Relaxed structures from a DFT study of Co substituting for Si at the coincidence interface of B20 CoSi(001) with Ti(0001)

They can include metastable forms and reference structures, such as a clean host or a free molecule. Learned potentials proposed many of the starting structures, and made any amorphous part.

A periodic cell (Co73Si71Ti60, net moment 4.6 μB), relaxed in r2SCAN with the first 39 atoms held:
204
Lattice="8.7644 0 0 -4.3822 13.1466 0 -0.5568 0.8516 22.4265" pbc="T T T"
Ti 0.111 4.222 18.52
Ti 4.551 6.603 18.522
Ti 4.428 11.947 18.452
Ti 4.497 1.356 18.684
Ti 0.084 9.249 18.672
Ti 2.911 4.484 18.986
Ti -1.334 6.698 18.956
Ti -2.708 9.281 19.018
Ti 7.466 1.507 19.138
Ti 1.796 1.921 19.108
Ti 3.014 9.566 19.143
Ti 6.134 4.07 19.152
Ti 1.827 7.018 19.178
Ti 1.752 12.111 19.162
Ti -1.797 12.254 19.228
Si -0.18 3.221 20.836
Si 4.22 3.202 20.804
Co 0.727 5.451 20.755
Co 5.112 5.558 20.763
Si 4.209 7.787 20.784
Co 0.681 0.978 20.904
Co 5.21 1.097 20.881
Si -0.12 7.792 20.871
Co 0.829 9.996 20.851
Co 5.079 10.062 20.914
Si 4.046 12.08 20.899
Si -0.081 12.095 21.037
Si 2.914 1.052 21.503
Si -1.48 5.448 21.462
Si 2.891 5.506 21.492
Si -1.456 9.915 21.501
Co 2.01 3.299 21.65
Co -2.36 7.752 21.628
Co 6.377 3.297 21.727
Co 2.012 7.764 21.725
Si 7.277 1.048 21.767
Si 2.903 9.891 21.763
Co -2.349 12.098 21.817
Co 1.991 12.1 21.922
Co 0.368 5.921 0.528
Co 4.767 5.943 0.513
Co 0.405 1.546 0.604
Co 4.748 1.517 0.561
Si 1.259 3.782 0.565
Si 5.622 3.785 0.576
Si 1.248 8.172 0.647
Si 5.649 8.185 0.615
Co 0.359 10.279 0.669
Co 4.769 10.344 0.684
Si -3.126 12.534 0.711
Si 1.234 12.555 0.729
Si 2.624 1.594 1.419
Co 3.498 3.732 1.447
Si -1.77 5.957 1.361
Si 2.625 5.957 1.398
Si 6.993 1.594 1.459
Co -0.879 3.719 1.46
Co -0.891 8.098 1.488
Co 3.505 8.105 1.521
Si -1.764 10.341 1.494
Si 2.626 10.347 1.55
Co -0.887 12.498 1.546
Co 3.496 12.507 1.588
Co 1.3 4.643 2.736
Co 5.679 4.647 2.731
Co 1.308 0.291 2.818
Co 5.671 0.287 2.826
Si 0.428 2.421 2.829
Si 4.8 2.42 2.82
Si 0.426 6.776 2.793
Si 4.82 6.779 2.8
Co 1.29 9.017 2.804
Co 5.681 9.02 2.797
Si 0.423 11.181 2.881
Si 4.818 11.185 2.889
Si -0.946 4.598 3.602
Si 3.444 4.598 3.607
Si -0.94 8.979 3.645
Si 3.436 0.233 3.681
Si 7.818 0.235 3.696
Co 2.578 2.465 3.691
Co 6.947 2.461 3.695
Co -1.817 6.832 3.66
Co 2.571 6.834 3.668
Si 3.449 8.979 3.667
Co -1.811 11.236 3.726
Co 2.568 11.234 3.745
Co 0.377 5.916 4.93
Co 4.764 5.913 4.944
Co 4.761 1.548 4.996
Co 0.38 1.552 4.996
Si 1.248 3.778 4.994
Si 5.626 3.776 5.006
Si 1.257 8.164 5.005
Si 5.632 8.161 5.017
Co 0.37 10.315 4.999
Co 4.765 10.312 5.006
Si -3.133 12.555 5.066
Si 1.248 12.558 5.069
Si -1.769 5.96 5.791
Si 2.629 5.963 5.793
Si 2.62 1.598 5.857
Si 6.995 1.596 5.869
Co -0.899 3.72 5.868
Co 3.5 3.716 5.886
Co -0.906 8.123 5.854
Co 3.499 8.129 5.89
Si -1.77 10.369 5.856
Si 2.637 10.369 5.865
Co -0.908 12.506 5.946
Co 3.499 12.514 5.94
Co 1.31 4.645 7.113
Co 5.692 4.647 7.148
Si 0.441 6.804 7.127
Co 1.321 9.051 7.139
Co 1.332 0.29 7.222
Co 5.701 0.277 7.213
Si 0.425 2.422 7.243
Si 4.808 6.798 7.193
Co -3.069 9.057 7.182
Si 0.446 11.203 7.237
Si 4.821 2.409 7.282
Si 4.797 11.189 7.302
Si -0.952 4.601 7.982
Si 3.449 4.612 8.004
Co 2.576 6.812 7.986
Co -1.814 6.86 7.995
Si -0.936 8.967 7.987
Co 2.587 2.457 8.109
Co 6.95 2.484 8.145
Si 3.442 8.996 8.087
Co -1.842 11.247 8.132
Co 2.587 11.213 8.101
Si -0.915 13.362 8.112
Si 3.433 13.362 8.106
Co 0.369 5.931 9.202
Co 4.791 5.896 9.308
Si 1.334 8.196 9.344
Co 0.324 10.259 9.29
Co 0.39 1.55 9.397
Si 1.256 3.828 9.407
Co 4.774 1.495 9.458
Si 5.705 8.093 9.541
Co 4.808 10.244 9.457
Si 5.651 3.751 9.637
Si 1.29 12.365 9.625
Si -3.092 12.545 9.673
Si -1.714 5.987 10.102
Co 3.434 3.862 10.233
Si 2.436 5.929 10.192
Co 3.51 7.909 10.182
Co -0.757 8.038 10.21
Si -1.747 10.168 10.224
Si 2.613 1.59 10.294
Si 6.98 1.594 10.304
Co -0.837 3.762 10.283
Co 3.488 12.411 10.302
Co -0.882 12.467 10.339
Co 2.511 10.123 10.411
Ti 5.479 5.33 11.915
Ti 0.125 5.64 11.948
Ti 1.434 8.255 11.939
Ti 0.059 0.571 12.007
Ti 4.519 2.697 12.042
Ti 1.412 3.156 11.994
Ti 0.116 10.797 11.969
Ti 4.452 8.479 12.106
Ti -3.025 11.209 12.113
Ti 1.314 13.373 12.063
Ti -1.403 8.494 12.414
Ti 7.354 3.198 12.496
Ti 2.987 11.104 12.486
Ti -1.403 13.552 12.547
Ti 2.994 5.857 12.625
Ti -1.512 6.335 14.182
Ti 7.271 1.122 14.315
Ti 2.962 3.721 14.301
Ti 1.16 6.83 14.329
Ti 2.883 8.998 14.305
Ti -3.141 9.488 14.343
Ti 1.246 1.563 14.352
Ti 5.581 4.152 14.373
Ti -1.414 11.623 14.399
Ti 1.216 12.038 14.416
Ti 0.258 4.223 14.598
Ti 4.657 6.86 14.629
Ti 0.229 9.457 14.647
Ti 4.617 1.532 14.718
Ti -4.141 12.123 14.655
Ti 2.836 5.692 16.383
Ti -1.579 8.255 16.44
Ti 7.216 3.011 16.476
Ti 2.776 10.907 16.477
Ti -1.573 13.55 16.575
Ti 1.861 3.097 16.698
Ti 6.273 5.62 16.689
Ti 0.198 6.163 16.73
Ti 1.845 8.337 16.748
Ti 0.179 0.902 16.781
Ti 4.485 8.754 16.79
Ti -2.539 10.911 16.771
Ti 1.89 13.558 16.777
Ti 4.508 3.496 16.852
Ti 0.108 11.402 16.896

A slab (Co73Si71Ti60, net moment 26.1 μB), relaxed in r2SCAN with the first 39 atoms held:
204
Lattice="8.7644 0 0 -4.3822 13.1466 0 0 0 33.56" pbc="T T F"
Ti 4.428 11.947 12.849
Ti 0.111 4.222 12.916
Ti 4.551 6.603 12.919
Ti 4.497 1.356 13.08
Ti 0.084 9.249 13.068
Ti 2.911 4.484 13.382
Ti -1.334 6.698 13.352
Ti -2.708 9.281 13.414
Ti 7.466 1.507 13.534
Ti 1.796 1.921 13.504
Ti 6.134 4.07 13.548
Ti 3.014 9.566 13.54
Ti 1.827 7.018 13.574
Ti 1.752 12.111 13.559
Ti -1.797 12.254 13.624
Si -0.18 3.221 15.232
Si 4.22 3.202 15.201
Co 0.727 5.451 15.152
Co 5.112 5.558 15.16
Si 4.209 7.787 15.181
Co 0.829 9.996 15.248
Co 0.681 0.978 15.3
Co 5.21 1.097 15.277
Si -0.12 7.792 15.267
Co 5.079 10.062 15.31
Si 4.046 12.08 15.295
Si -0.081 12.095 15.434
Si 2.914 1.052 15.899
Si -1.48 5.448 15.858
Si 2.891 5.506 15.888
Si -1.456 9.915 15.897
Co 2.01 3.299 16.046
Co -2.36 7.752 16.024
Co 6.377 3.297 16.123
Co 2.012 7.764 16.122
Si 7.277 1.048 16.164
Si 2.903 9.891 16.159
Co -2.349 12.098 16.213
Co 1.991 12.1 16.318
Ti 5.708 0.491 6.543
Ti 4.422 2.984 6.549
Ti 1.336 3.103 6.509
Ti 0.044 5.631 6.517
Ti 5.712 5.732 6.496
Ti 4.406 8.276 6.531
Ti 1.314 8.392 6.519
Ti -3.069 11.032 6.546
Ti 0.018 0.375 6.559
Ti 0 10.911 6.574
Ti 2.997 0.577 6.846
Ti 7.382 3.213 6.823
Ti 2.998 5.843 6.833
Ti -1.394 8.487 6.838
Ti 2.967 11.116 6.868
Ti 2.923 3.813 8.638
Ti -1.465 6.447 8.613
Ti 7.285 1.193 8.663
Ti 1.277 1.522 8.723
Ti 5.655 4.149 8.716
Ti 1.264 6.805 8.693
Ti 2.909 9.077 8.658
Ti -3.114 9.433 8.712
Ti -1.489 11.729 8.71
Ti 1.234 12.062 8.756
Ti 4.554 1.543 9.046
Ti 0.188 4.186 8.985
Ti 4.597 6.812 8.977
Ti 0.172 9.468 9.046
Ti 4.544 12.067 9.051
Ti 2.838 5.694 10.827
Ti 7.206 3.011 10.927
Ti -1.58 8.263 10.908
Ti 2.745 10.911 10.914
Ti 2.8 0.41 11.009
Ti 6.251 0.415 11.146
Ti 1.846 3.099 11.074
Ti 6.259 5.615 11.08
Ti 0.201 6.151 11.116
Ti 1.828 8.334 11.124
Ti -2.557 10.915 11.138
Ti 0.168 0.893 11.167
Ti 4.498 3.491 11.217
Ti 4.472 8.741 11.162
Ti 0.088 11.411 11.27
Co 4.209 6.796 17.34
Co -0.153 2.401 17.425
Co 4.192 2.366 17.384
Si 0.704 4.636 17.39
Si 5.065 4.642 17.401
Co -0.187 6.77 17.355
Si 5.096 9.033 17.445
Si 0.698 0.236 17.53
Si 5.06 0.257 17.549
Si 0.688 9.016 17.478
Co -0.199 11.126 17.489
Co 4.213 11.191 17.509
Si 2.067 2.446 18.239
Si 2.068 6.809 18.227
Si 6.439 6.813 18.187
Si 6.437 2.445 18.281
Co -1.436 4.573 18.284
Co 2.942 4.586 18.273
Co -1.449 8.948 18.325
Co 2.947 8.952 18.349
Si -2.322 11.182 18.319
Co 2.942 0.195 18.367
Co 7.321 0.206 18.409
Si 2.069 11.191 18.374
Co 0.75 1.14 19.631
Co 5.109 1.137 19.641
Si -0.128 3.277 19.648
Si 4.244 3.277 19.638
Co 0.74 5.499 19.564
Co 5.127 5.506 19.56
Si -0.132 7.626 19.634
Si 4.264 7.631 19.637
Co 0.735 9.861 19.637
Co 5.122 9.864 19.632
Si -0.136 12.02 19.707
Si 4.26 12.028 19.71
Si -1.498 5.455 20.436
Si 2.887 5.458 20.438
Si 2.876 1.081 20.494
Si 7.256 1.083 20.507
Co 2.019 3.325 20.51
Co 6.388 3.321 20.514
Co -2.367 7.682 20.509
Co 2.01 7.679 20.51
Si -1.499 9.817 20.48
Si 2.886 9.815 20.499
Co -2.364 12.073 20.553
Co 2.002 12.071 20.572
Co -0.182 2.405 21.8
Co 4.192 2.404 21.805
Si 0.693 4.639 21.832
Si 5.07 4.639 21.835
Co -0.18 6.768 21.79
Co 4.199 6.77 21.789
Co -0.192 11.131 21.835
Co 4.193 11.148 21.824
Si 0.688 0.256 21.864
Si 5.065 0.256 21.875
Si 0.7 8.997 21.868
Si 5.071 8.996 21.855
Si 6.446 6.811 22.645
Co 2.927 0.209 22.741
Co 7.308 0.209 22.733
Si 2.056 2.457 22.663
Si 6.437 2.45 22.662
Co -1.448 4.584 22.703
Co 2.932 4.589 22.71
Si 2.069 6.818 22.66
Co -1.44 8.967 22.749
Co 2.929 8.954 22.738
Si -2.323 11.213 22.686
Si 2.066 11.198 22.698
Co 0.752 1.141 23.993
Co 5.127 1.137 24.004
Co 0.754 5.508 23.985
Co 5.133 5.512 23.982
Co 0.753 9.894 24.022
Co 5.132 9.896 23.976
Si -0.142 3.275 24.062
Si 4.238 3.279 24.067
Si -0.125 7.637 24.061
Si 4.252 7.666 24.105
Si -0.146 12.034 24.087
Si 4.236 12.043 24.068
Co -2.353 7.657 24.849
Si 2.868 1.076 24.892
Si 7.253 1.076 24.886
Co 1.99 3.3 24.89
Co 6.373 3.296 24.881
Si -1.501 5.437 24.866
Si 2.874 5.446 24.877
Co 1.989 7.674 24.906
Si -1.551 9.838 24.92
Si 2.915 9.807 24.918
Co -2.409 12.089 24.894
Co 1.993 12.066 24.909
Co -0.154 2.374 26.166
Co 4.228 2.367 26.168
Co -0.157 6.737 26.17
Co 4.22 6.709 26.169
Co -0.162 11.135 26.183
Co 4.221 11.175 26.188
Si 0.717 4.599 26.434
Si 5.099 4.582 26.433
Si 0.722 8.979 26.421
Co 5.17 9.007 26.387
Si 0.724 0.248 26.465
Si 5.104 0.226 26.451
Co 2.909 0.163 27.016
Co 7.289 0.181 27.015
Co 2.901 4.529 27.01
Co -1.48 4.551 27
Si 6.434 6.751 27.016
Co 2.873 8.922 27.032
Si 2.086 2.369 27.059
Si 6.465 2.385 27.054
Si 2.076 6.73 27.069
Co -1.433 8.914 27.058
Si -2.321 11.141 27.067
Si 2.066 11.153 27.07

A slab (Co73Si71Ti60, net moment 23.9 μB), relaxed in r2SCAN with the first 39 atoms held:
204
Lattice="8.7644 0 0 -4.3822 13.1466 0 0 0 33.56" pbc="T T F"
Ti 4.428 11.947 12.849
Ti 0.111 4.222 12.916
Ti 4.551 6.603 12.919
Ti 4.497 1.356 13.08
Ti 0.084 9.249 13.068
Ti 2.911 4.484 13.382
Ti -1.334 6.698 13.352
Ti -2.708 9.281 13.414
Ti 7.466 1.507 13.534
Ti 1.796 1.921 13.504
Ti 6.134 4.07 13.548
Ti 3.014 9.566 13.54
Ti 1.827 7.018 13.574
Ti 1.752 12.111 13.559
Ti -1.797 12.254 13.624
Si -0.18 3.221 15.232
Si 4.22 3.202 15.201
Co 0.727 5.451 15.152
Co 5.112 5.558 15.16
Si 4.209 7.787 15.181
Co 0.829 9.996 15.248
Co 0.681 0.978 15.3
Co 5.21 1.097 15.277
Si -0.12 7.792 15.267
Co 5.079 10.062 15.31
Si 4.046 12.08 15.295
Si -0.081 12.095 15.434
Si 2.914 1.052 15.899
Si -1.48 5.448 15.858
Si 2.891 5.506 15.888
Si -1.456 9.915 15.897
Co 2.01 3.299 16.046
Co -2.36 7.752 16.024
Co 6.377 3.297 16.123
Co 2.012 7.764 16.122
Si 7.277 1.048 16.164
Si 2.903 9.891 16.159
Co -2.349 12.098 16.213
Co 1.991 12.1 16.318
Ti 5.708 0.49 6.542
Ti 4.423 2.983 6.549
Ti 1.336 3.102 6.509
Ti 0.044 5.63 6.517
Ti 5.711 5.732 6.497
Ti 4.405 8.275 6.532
Ti 1.314 8.391 6.52
Ti -3.069 11.03 6.546
Ti 0.019 0.374 6.559
Ti -0.001 10.91 6.575
Ti 2.997 0.576 6.847
Ti 7.382 3.213 6.824
Ti 2.998 5.842 6.833
Ti -1.394 8.486 6.838
Ti 2.967 11.116 6.868
Ti 2.923 3.811 8.638
Ti -1.466 6.446 8.613
Ti 7.285 1.192 8.663
Ti 1.276 1.521 8.723
Ti 5.655 4.149 8.716
Ti 1.264 6.804 8.693
Ti 2.908 9.077 8.658
Ti -3.114 9.432 8.712
Ti -1.49 11.728 8.71
Ti 1.234 12.061 8.756
Ti 4.553 1.542 9.047
Ti 0.188 4.185 8.986
Ti 4.597 6.811 8.977
Ti 0.171 9.467 9.047
Ti 4.543 12.066 9.052
Ti 2.837 5.694 10.828
Ti 7.205 3.01 10.927
Ti -1.581 8.262 10.909
Ti 2.744 10.91 10.915
Ti 2.799 0.409 11.009
Ti 6.252 0.415 11.147
Ti 1.846 3.099 11.075
Ti 6.259 5.614 11.08
Ti 0.201 6.151 11.116
Ti 1.828 8.333 11.124
Ti -2.556 10.915 11.139
Ti 0.168 0.893 11.168
Ti 4.498 3.491 11.217
Ti 4.471 8.741 11.162
Ti 0.088 11.411 11.271
Co 4.208 6.796 17.34
Co -0.153 2.401 17.425
Co 4.193 2.366 17.384
Si 0.703 4.636 17.39
Si 5.065 4.642 17.4
Co -0.188 6.769 17.355
Si 5.096 9.033 17.446
Si 0.698 0.236 17.53
Si 5.06 0.257 17.549
Si 0.687 9.016 17.478
Co -0.199 11.127 17.488
Co 4.214 11.191 17.509
Si 2.067 2.446 18.239
Si 2.068 6.809 18.227
Si 6.438 6.814 18.189
Si 6.438 2.445 18.281
Co -1.435 4.573 18.284
Co 2.942 4.586 18.273
Co -1.45 8.947 18.326
Co 2.948 8.952 18.349
Si -2.322 11.181 18.32
Co 2.942 0.195 18.366
Co 7.322 0.206 18.408
Si 2.069 11.19 18.374
Co 0.751 1.141 19.631
Co 5.11 1.137 19.64
Si -0.128 3.276 19.649
Si 4.245 3.276 19.638
Co 0.738 5.499 19.563
Co 5.125 5.505 19.559
Si -0.135 7.625 19.635
Si 4.264 7.632 19.639
Co 0.732 9.861 19.636
Co 5.123 9.865 19.634
Si -0.137 12.021 19.705
Si 4.259 12.027 19.711
Si -1.501 5.456 20.439
Si 2.886 5.457 20.437
Si 2.877 1.08 20.493
Si 7.258 1.081 20.508
Co 2.019 3.325 20.509
Co 6.39 3.32 20.515
Co -2.37 7.681 20.511
Co 2.007 7.678 20.507
Si -1.499 9.816 20.488
Si 2.885 9.816 20.499
Co -2.368 12.071 20.553
Co 2.006 12.072 20.566
Co -0.179 2.402 21.8
Co 4.197 2.403 21.803
Si 0.69 4.638 21.832
Si 5.073 4.639 21.834
Co -0.187 6.765 21.791
Co 4.202 6.767 21.79
Co -0.19 11.145 21.828
Co 4.199 11.147 21.827
Si 0.689 0.253 21.866
Si 5.068 0.253 21.874
Si 0.685 8.998 21.863
Si 5.079 9.002 21.867
Co 2.928 0.208 22.733
Co 7.312 0.203 22.733
Si 6.442 2.447 22.663
Si 2.057 2.454 22.657
Co -1.449 4.586 22.708
Co 2.933 4.588 22.706
Si 2.061 6.817 22.65
Si 6.446 6.822 22.659
Co -1.453 8.967 22.74
Co 2.923 8.954 22.723
Si -2.321 11.2 22.69
Si 2.059 11.197 22.688
Co 0.756 1.133 24
Co 5.137 1.132 24.005
Co 0.749 5.511 23.984
Co 5.133 5.51 23.987
Co 0.741 9.888 24.01
Co 5.13 9.89 24.015
Si -0.139 3.271 24.063
Si 4.248 3.276 24.06
Si -0.147 7.646 24.069
Si 4.248 7.65 24.063
Si -0.143 12.029 24.085
Si 4.243 12.032 24.077
Si 2.88 1.088 24.865
Si 7.267 1.064 24.887
Co 1.999 3.305 24.88
Co 6.381 3.288 24.886
Si -1.504 5.439 24.871
Si 2.879 5.453 24.867
Co -2.385 7.667 24.893
Co 1.991 7.666 24.887
Si -1.535 9.845 24.94
Si 2.863 9.811 24.876
Co -2.364 12.084 24.885
Co 1.989 12.065 24.903
Co -0.128 2.354 26.172
Co 4.241 2.361 26.167
Co -0.143 6.725 26.166
Co 4.241 6.745 26.163
Co -0.153 11.14 26.198
Co 4.156 11.104 26.155
Si 0.731 0.185 26.401
Si 0.737 4.594 26.434
Si 5.118 4.595 26.425
Si 0.717 8.972 26.424
Si 5.099 8.976 26.441
Si 5.132 0.22 26.462
Co 7.311 0.144 27.018
Co 2.951 0.197 27.002
Si 2.095 2.396 27.04
Co -1.457 4.521 26.995
Co 2.928 4.552 26.994
Si 2.096 6.74 27.046
Si 6.47 6.707 27.047
Co -1.451 8.862 27.035
Co 2.896 8.91 27.017
Si 6.49 2.358 27.053
Co -2.425 11.053 27.054
Si 2.049 11.122 27.06

A slab (Co73Si71Ti60, net moment 27.6 μB), relaxed in r2SCAN with the first 39 atoms held:
204
Lattice="8.7644 0 0 -4.3822 13.1466 0 0 0 33.56" pbc="T T F"
Ti 4.428 11.947 12.849
Ti 0.111 4.222 12.916
Ti 4.551 6.603 12.919
Ti 4.497 1.356 13.08
Ti 0.084 9.249 13.068
Ti 2.911 4.484 13.382
Ti -1.334 6.698 13.352
Ti -2.708 9.281 13.414
Ti 7.466 1.507 13.534
Ti 1.796 1.921 13.504
Ti 6.134 4.07 13.548
Ti 3.014 9.566 13.54
Ti 1.827 7.018 13.574
Ti 1.752 12.111 13.559
Ti -1.797 12.254 13.624
Si -0.18 3.221 15.232
Si 4.22 3.202 15.201
Co 0.727 5.451 15.152
Co 5.112 5.558 15.16
Si 4.209 7.787 15.181
Co 0.829 9.996 15.248
Co 0.681 0.978 15.3
Co 5.21 1.097 15.277
Si -0.12 7.792 15.267
Co 5.079 10.062 15.31
Si 4.046 12.08 15.295
Si -0.081 12.095 15.434
Si 2.914 1.052 15.899
Si -1.48 5.448 15.858
Si 2.891 5.506 15.888
Si -1.456 9.915 15.897
Co 2.01 3.299 16.046
Co -2.36 7.752 16.024
Co 6.377 3.297 16.123
Co 2.012 7.764 16.122
Si 7.277 1.048 16.164
Si 2.903 9.891 16.159
Co -2.349 12.098 16.213
Co 1.991 12.1 16.318
Ti 5.703 0.488 6.542
Ti 4.418 2.98 6.548
Ti 1.33 3.1 6.508
Ti 0.041 5.628 6.516
Ti 5.706 5.729 6.495
Ti 4.403 8.273 6.531
Ti 1.31 8.388 6.518
Ti -3.073 11.029 6.546
Ti 0.015 0.372 6.558
Ti -0.003 10.909 6.574
Ti 2.992 0.575 6.846
Ti 7.376 3.212 6.822
Ti 2.993 5.842 6.832
Ti -1.398 8.486 6.837
Ti 2.962 11.115 6.868
Ti 2.919 3.811 8.636
Ti -1.47 6.445 8.61
Ti 7.281 1.191 8.662
Ti 1.273 1.521 8.723
Ti 5.65 4.148 8.715
Ti 1.26 6.803 8.692
Ti 2.905 9.074 8.657
Ti -3.118 9.431 8.713
Ti -1.492 11.726 8.709
Ti 1.231 12.061 8.756
Ti 4.55 1.541 9.046
Ti 0.184 4.184 8.984
Ti 4.594 6.81 8.976
Ti 0.169 9.467 9.045
Ti 4.54 12.066 9.05
Ti 2.836 5.693 10.827
Ti 7.203 3.01 10.927
Ti -1.582 8.261 10.908
Ti 2.743 10.909 10.914
Ti 2.798 0.409 11.01
Ti 6.249 0.414 11.146
Ti 1.843 3.098 11.073
Ti 6.258 5.614 11.079
Ti 0.199 6.15 11.115
Ti 1.826 8.332 11.123
Ti -2.559 10.914 11.137
Ti 0.165 0.892 11.167
Ti 4.496 3.49 11.217
Ti 4.47 8.74 11.162
Ti 0.086 11.41 11.27
Co 4.208 6.795 17.339
Co -0.154 2.399 17.426
Co 4.193 2.366 17.385
Si 0.702 4.634 17.39
Si 5.064 4.64 17.4
Co -0.189 6.768 17.353
Si 5.095 9.034 17.442
Si 0.698 0.236 17.532
Si 0.688 9.017 17.475
Co -0.198 11.129 17.489
Co 4.212 11.192 17.509
Si 5.061 0.258 17.551
Si 2.066 2.444 18.241
Si 2.067 6.807 18.224
Si 6.437 6.812 18.186
Si 6.437 2.443 18.283
Co -1.436 4.571 18.284
Co 2.941 4.583 18.272
Co -1.448 8.947 18.319
Co 2.947 8.952 18.346
Si -2.322 11.185 18.317
Co 2.944 0.197 18.368
Co 7.32 0.204 18.412
Si 2.07 11.194 18.377
Co 0.75 1.138 19.635
Co 5.112 1.135 19.647
Si 4.245 3.275 19.64
Co 0.737 5.497 19.563
Co 5.124 5.502 19.558
Si -0.136 7.624 19.628
Si 4.263 7.63 19.631
Co 0.731 9.864 19.631
Co 5.124 9.866 19.625
Si -0.13 3.273 19.65
Si -0.13 12.025 19.709
Si 4.259 12.027 19.715
Si -1.503 5.454 20.435
Si 2.885 5.453 20.434
Si 2.876 1.083 20.496
Si 7.258 1.077 20.513
Co 2.014 3.323 20.513
Co 6.391 3.32 20.52
Co -2.367 7.684 20.503
Co 2.005 7.673 20.5
Si -1.5 9.821 20.474
Si 2.885 9.819 20.489
Co -2.362 12.076 20.551
Co 2.007 12.07 20.594
Co -0.188 2.395 21.812
Co 4.194 2.404 21.807
Si 0.686 4.637 21.831
Si 5.068 4.644 21.838
Co -0.195 6.764 21.786
Co 4.192 6.77 21.778
Si 0.688 8.997 21.846
Si 5.075 8.993 21.848
Co -0.202 11.139 21.835
Co 4.204 11.135 21.828
Si 0.688 0.246 21.873
Si 5.07 0.255 21.889
Si 2.058 6.806 22.647
Si 6.429 6.822 22.647
Co 2.915 0.218 22.746
Si 2.056 2.46 22.668
Si 6.438 2.456 22.671
Co -1.456 4.595 22.708
Co 2.931 4.589 22.709
Co 2.906 8.942 22.681
Co -1.439 8.959 22.74
Si -2.323 11.227 22.689
Si 2.099 11.177 22.739
Co 7.334 0.205 22.76
Co 0.748 1.143 23.999
Co 5.125 1.154 24.004
Co 0.739 5.503 23.98
Co 5.118 5.542 23.992
Co 0.713 9.899 23.99
Co 5.197 9.889 23.976
Si -0.144 3.284 24.066
Si 4.237 3.291 24.07
Si -0.135 7.637 24.055
Si 4.201 7.711 24.1
Si 4.207 11.966 24.13
Si -0.159 12.054 24.086
Si 2.875 1.088 24.901
Si 7.252 1.1 24.895
Co 1.991 3.31 24.894
Co 6.373 3.317 24.887
Si -1.515 5.461 24.87
Si 2.874 5.465 24.874
Co 1.982 7.635 24.869
Co -2.401 7.699 24.871
Si -1.496 9.853 24.901
Co 2.935 9.892 24.916
Co -2.402 12.1 24.911
Co 1.952 12.133 24.919
Co -0.146 2.388 26.174
Co 4.236 2.396 26.175
Co -0.149 6.748 26.154
Co 4.249 6.75 26.18
Co -0.13 11.155 26.183
Co 4.331 11.203 26.295
Si 5.109 0.26 26.442
Si 0.727 4.613 26.435
Si 5.111 4.617 26.432
Si 0.766 9.001 26.364
Si 5.098 8.999 26.415
Si 0.735 0.262 26.477
Co 2.93 0.187 27.035
Co 7.296 0.194 27.028
Co -1.467 4.565 27.003
Co 2.916 4.555 27.008
Si 6.481 6.771 27.047
Co -1.441 8.93 26.989
Si 2.125 11.111 27.011
Si 2.097 2.39 27.067
Si 6.473 2.402 27.059
Si 2.084 6.738 27.055
Co 2.925 8.879 27.097
Si -2.241 11.144 27.095
